Relaxed surfaces of Ir3Si2 (P-3m1)

Miller indices refer to the conventional cell with roughly a = 4.0 Å, c = 5.2 Å. A slab's termination, or an adsorbate's site, needn't be the most stable one. Unless it was free, the lattice is the bulk crystal's, which may come from another functional.

A (10-10) slab (18 Ir and 12 Si atoms), relaxed in RPBE:
30
Lattice="5.2291 0 0 0 8.0352 0 0 0 24.7581" pbc="T T F"
Ir 0.004 8.027 7.452
Si 4.224 1.964 8.297
Si 4.214 6.062 8.272
Ir 1.771 2.02 8.391
Ir 1.769 6.019 8.37
Ir 3.63 4.017 9.341
Si 1.113 4.023 9.446
Si 1.12 0.001 9.523
Ir 3.496 8.031 9.572
Ir 0.012 6.017 10.643
Ir 0 2.015 10.661
Si 4.137 4.014 11.733
Ir 1.71 0.013 11.832
Si 4.171 0.012 11.838
Ir 1.715 3.998 11.791
Si 1.058 6.015 12.92
Ir 3.519 6.013 12.926
Si 1.092 2.013 13.025
Ir 3.514 2.029 12.967
Ir 5.217 0.009 14.115
Ir 0 4.012 14.097
Ir 1.733 6.031 15.186
Si 4.109 6.026 15.235
Si 4.116 2.003 15.312
Ir 1.599 2.009 15.417
Ir 3.46 0.007 16.388
Ir 3.459 4.006 16.367
Si 1.005 4.063 16.461
Si 1.015 8 16.486
Ir 5.225 6.034 17.306

A (10-10) slab with CO added as an adsorbate (1 C, 18 Ir, 1 O and 12 Si atoms), relaxed in RPBE with the first 21 atoms held:
32
Lattice="5.2291 0 0 0 8.0352 0 0 0 24.7581" pbc="T T F"
Ir 0.004 8.027 6.202
Si 4.224 1.964 7.047
Si 4.214 6.062 7.022
Ir 1.771 2.02 7.141
Ir 1.769 6.019 7.12
Ir 3.63 4.017 8.091
Si 1.113 4.023 8.196
Si 1.12 0.001 8.273
Ir 3.496 8.031 8.322
Ir 0 2.015 9.411
Ir 0.012 6.017 9.393
Ir 1.715 3.998 10.541
Si 4.137 4.014 10.483
Ir 1.71 0.013 10.582
Si 4.171 0.012 10.588
Ir 3.514 2.029 11.717
Si 1.058 6.015 11.67
Ir 3.519 6.013 11.676
Si 1.092 2.013 11.775
Ir 0 4.012 12.847
Ir 5.217 0.009 12.865
Ir 1.679 6.031 13.966
Si 4.076 6.03 14.002
Si 4.143 2.005 14.053
Ir 1.627 2.008 14.159
Ir 3.488 0.028 15.147
Ir 3.489 3.989 15.126
Si 1.009 4.047 15.218
Si 1.017 8.012 15.241
Ir 0.01 6.03 16.171
C 4.264 6.034 17.786
O 3.673 6.038 18.785

A (10-10) slab with CO added as an adsorbate (1 C, 18 Ir, 1 O and 12 Si atoms), relaxed in RPBE with the first 21 atoms held:
32
Lattice="5.2291 0 0 0 8.0352 0 0 0 24.7581" pbc="T T F"
Ir 0.004 8.027 6.202
Si 4.224 1.964 7.047
Si 4.214 6.062 7.022
Ir 1.771 2.02 7.141
Ir 1.769 6.019 7.12
Ir 3.63 4.017 8.091
Si 1.113 4.023 8.196
Si 1.12 0.001 8.273
Ir 3.496 8.031 8.322
Ir 0 2.015 9.411
Ir 0.012 6.017 9.393
Ir 1.715 3.998 10.541
Si 4.137 4.014 10.483
Ir 1.71 0.013 10.582
Si 4.171 0.012 10.588
Ir 3.514 2.029 11.717
Si 1.058 6.015 11.67
Ir 3.519 6.013 11.676
Si 1.092 2.013 11.775
Ir 0 4.012 12.847
Ir 5.217 0.009 12.865
Ir 1.714 6.071 13.95
Si 4.097 6.018 13.988
Si 4.153 2.006 14.059
Ir 1.606 1.98 14.169
Ir 3.464 0.03 15.118
Si 1.059 4.076 15.148
Ir 3.423 3.967 15.208
Si 0.941 7.978 15.266
Ir 5.112 5.884 16.109
C 3.864 4.625 17.131
O 3.588 4.334 18.244
